Relaxed crystal structures

MgZnO2 (Cmmm), relaxed in r2SCAN:
{"group": "Cmmm", "cell": {"a": 7.754, "b": 7.785, "c": 3.269}, "sites": [["Zn", "4g", 0.1802, 0, 0], ["O", "4i", 0, 0.1848, 0], ["Mg", "4j", 0, 0.3185, 0.5], ["O", "4h", 0.3181, 0, 0.5]]}

MgZnO2 (P-6m2), relaxed in r2SCAN:
{"group": "P-6m2", "cell": {"a": 3.47, "c": 4.275}, "sites": [["Mg", "1c", "1/3", "2/3", 0], ["O", "1e", "2/3", "1/3", 0], ["Zn", "1f", "2/3", "1/3", 0.5], ["O", "1d", "1/3", "2/3", 0.5]]}

LiGaO2 (R-3m), relaxed in r2SCANh:
{"group": "R-3m", "cell": {"a": 2.899, "c": 14.359}, "sites": [["Ga", "3a", 0, 0, 0], ["Li", "3b", 0, 0, 0.5], ["O", "6c", 0, 0, 0.2587]]}

MgZnO2 (P3m1), relaxed in r2SCANh:
{"group": "P3m1", "cell": {"a": 3.252, "c": 15.374}, "sites": [["Zn", "1b", "1/3", "2/3", 0], ["O", "1b", "1/3", "2/3", 0.129], ["Zn", "1c", "2/3", "1/3", 0.1673], ["O", "1c", "2/3", "1/3", 0.2965], ["Zn", "1b", "1/3", "2/3", 0.335], ["O", "1b", "1/3", "2/3", 0.4638], ["Mg", "1c", "2/3", "1/3", 0.4995], ["O", "1c", "2/3", "1/3", 0.6279], ["Mg", "1b", "1/3", "2/3", 0.6655], ["O", "1b", "1/3", "2/3", 0.7938], ["Mg", "1c", "2/3", "1/3", 0.8317], ["O", "1c", "2/3", "1/3", 0.9604]]}

MgZnO2 (P3m1), relaxed in r2SCAN:
{"group": "P3m1", "cell": {"a": 3.259, "c": 10.274}, "sites": [["Zn", "1b", "1/3", "2/3", 0], ["O", "1b", "1/3", "2/3", 0.1934], ["Zn", "1c", "2/3", "1/3", 0.2512], ["O", "1c", "2/3", "1/3", 0.4443], ["Mg", "1b", "1/3", "2/3", 0.4978], ["O", "1b", "1/3", "2/3", 0.6904], ["Mg", "1c", "2/3", "1/3", 0.7475], ["O", "1c", "2/3", "1/3", 0.9406]]}
